Relaxed structures from a DFT study of the aqueous cleavage of the Si-N bond of Si(NH2)3-NHSi(CH3)3 (a cluster model of SiCN) by F⁻; 3 further explicit waters

They can include metastable forms and fragments. Learned potentials proposed many of the starting structures.

The reactants' complex (3 C, 1 F, 22 H, 4 N, 3 O and 2 Si atoms, charge -1, singlet), relaxed in B3LYP-D4 in a continuum of water:
35
pbc="F F F"
C -2.45 -0.337 1.292
Si -1.683 0.21 -0.326
C -1.774 2.079 -0.455
C -2.649 -0.546 -1.742
N -0.027 -0.344 -0.328
Si 1.273 0.073 -1.362
N 0.573 0.437 -2.891
N 2.437 -1.218 -1.232
N 2.187 1.472 -0.88
F 0.975 -0.687 2.528
O 1.492 1.835 1.918
O 3.251 -1.497 1.497
O -0.608 -2.223 3.857
H -3.51 -0.034 1.334
H -1.934 0.113 2.155
H -2.409 -1.434 1.401
H -2.821 2.428 -0.444
H -1.308 2.435 -1.388
H -1.247 2.554 0.39
H -3.71 -0.249 -1.681
H -2.603 -1.648 -1.707
H -2.268 -0.221 -2.723
H 0.283 -0.65 0.603
H 1.161 0.852 -3.611
H -0.094 -0.206 -3.311
H 3.296 -1.108 -1.773
H 2.072 -2.156 -1.403
H 1.942 2.368 -1.301
H 3.201 1.389 -0.827
H 1.724 1.751 0.961
H 1.272 0.907 2.186
H 2.411 -1.214 1.944
H 3.03 -1.404 0.537
H -1.479 -2.107 3.451
H -0.006 -1.619 3.332

The products' complex (3 C, 1 F, 22 H, 4 N, 3 O and 2 Si atoms, charge -1, singlet), relaxed in B3LYP-D4 in a continuum of water:
35
pbc="F F F"
C 0.861 -1.097 1.619
Si -0.299 -2.299 0.777
C 0.47 -3.999 0.642
C -1.889 -2.409 1.767
N -0.558 -1.714 -0.848
Si -0.192 2.291 -1.484
N -0.283 2.827 0.587
N -1.55 1.234 -1.119
N -0.484 3.99 -1.789
F -0.334 1.92 -3.175
O 2.836 1.93 0.78
O 1.307 1.73 -1.259
O 1.824 -0.724 -2.05
H 1.056 -1.407 2.659
H 1.826 -1.033 1.092
H 0.422 -0.086 1.648
H 0.651 -4.431 1.64
H -0.195 -4.688 0.094
H 1.433 -3.958 0.106
H -2.374 -1.421 1.841
H -1.698 -2.771 2.792
H -2.605 -3.102 1.291
H -0.928 -0.752 -0.926
H -1.131 3.33 0.863
H 0.514 3.414 0.844
H -2.099 1.38 -0.277
H -2.179 1.04 -1.896
H -0.19 4.695 -1.118
H -0.308 4.322 -2.735
H 2.547 1.233 1.386
H 1.046 -1.202 -1.669
H 2.192 1.857 -0.022
H -1.105 -2.322 -1.459
H 1.638 0.233 -1.78
H -0.222 1.993 1.175

An intermediate (3 C, 1 F, 22 H, 4 N, 3 O and 2 Si atoms, charge -1, singlet), relaxed in B3LYP-D4 in a continuum of water:
35
pbc="F F F"
C 3.104 0.598 -0.301
Si 1.631 0.053 0.733
C 1.325 1.38 2.028
C 2.098 -1.541 1.607
N 0.319 -0.149 -0.384
Si -1.368 -0.588 -0.164
N -1.784 -2.319 -0.277
N -2.568 0.616 0.367
N -1.753 -0.235 -1.946
F -1.015 -0.87 1.564
O 0.623 -3.148 -1.382
O -1.242 2.401 -2.469
O -1.479 3.129 0.31
H 3.371 -0.166 -1.05
H 3.99 0.771 0.333
H 2.889 1.537 -0.84
H 0.405 1.186 2.6
H 1.235 2.374 1.556
H 2.166 1.43 2.74
H 1.269 -1.921 2.222
H 2.966 -1.373 2.268
H 2.374 -2.325 0.883
H -1.257 2.786 -1.57
H -2.486 -2.572 -0.97
H -1.99 -2.797 0.599
H -2.947 0.472 1.302
H -3.34 0.795 -0.274
H -1.194 -0.804 -2.585
H -2.726 -0.428 -2.193
H 1.038 -2.275 -1.272
H -0.277 -2.972 -0.974
H -1.435 1.417 -2.302
H 0.518 0.246 -1.301
H -0.618 3.101 0.752
H -1.842 2.188 0.39

An intermediate (3 C, 1 F, 22 H, 4 N, 3 O and 2 Si atoms, charge -1, singlet), relaxed in B3LYP-D4 in a continuum of water:
35
pbc="F F F"
C -1.92 1.602 -0.631
Si -0.463 1.547 0.524
C -1.047 1.354 2.287
C 0.572 3.096 0.388
N 0.621 0.136 0.17
Si 1.006 -0.639 -1.664
N 1.307 0.958 -2.288
N 2.339 -1.564 -0.958
N -0.584 -1.322 -1.666
F 1.318 -1.34 -3.227
O 1.236 -3.755 0.467
O -0.291 -2.039 1.762
O -2.738 -1.969 0.978
H -2.535 2.48 -0.373
H -2.551 0.706 -0.535
H -1.606 1.695 -1.68
H -1.695 0.472 2.402
H -0.198 1.248 2.982
H -1.625 2.244 2.588
H 1.507 3.002 0.965
H 0.83 3.351 -0.651
H 0.004 3.944 0.806
H 1.533 0.382 0.571
H 1.667 -3.075 -0.113
H 1.6 1.716 -1.68
H 3.024 -1.887 -1.641
H 2.845 -1.159 -0.172
H -1.162 -1.413 -0.838
H -0.804 -2.041 -2.347
H 1.793 1.021 -3.179
H 0.642 -3.173 1.036
H 0.301 -0.675 0.764
H -0.181 -1.898 2.712
H -1.77 -1.973 1.325
H -2.979 -1.033 0.919

A reactant or product on its own (3 C, 16 H, 4 N and 2 Si atoms, singlet), relaxed in B3LYP-D4 in a continuum of water:
25
pbc="F F F"
C 1.235 0.379 2.155
Si -0.045 -0.573 1.17
C -0.104 -2.341 1.786
C -1.716 0.245 1.397
N 0.37 -0.636 -0.523
Si 0.193 0.53 -1.779
N 1.139 -0.093 -3.084
N 0.55 2.041 -1.03
N -1.343 0.819 -2.511
H 0.979 0.383 3.228
H 2.234 -0.076 2.045
H 1.301 1.427 1.822
H -0.34 -2.372 2.862
H -0.872 -2.925 1.252
H 0.867 -2.844 1.64
H -1.987 0.292 2.465
H -1.71 1.275 1.005
H -2.504 -0.315 0.868
H 0.616 -1.569 -0.855
H 1.123 0.389 -3.98
H 2.072 -0.453 -2.896
H 0.415 2.905 -1.552
H 1.35 2.121 -0.409
H -2.069 1.285 -1.971
H -1.752 0.103 -3.107

A reactant or product on its own (3 C, 11 H, 1 N and 1 Si atoms, singlet), relaxed in B3LYP-D4 in a continuum of water:
16
pbc="F F F"
C -0.785 -0.858 -1.373
Si 0.11 0.099 -0.027
C -1.129 1.158 0.891
C 0.96 -1.114 1.117
N 1.341 1.169 -0.646
H -1.555 -1.522 -0.945
H -0.081 -1.483 -1.949
H -1.284 -0.173 -2.079
H -0.657 1.695 1.73
H -1.946 0.538 1.297
H -1.583 1.907 0.219
H 1.727 -1.695 0.577
H 1.454 -0.597 1.957
H 0.233 -1.829 1.535
H 1.037 1.96 -1.215
H 2.156 0.745 -1.09
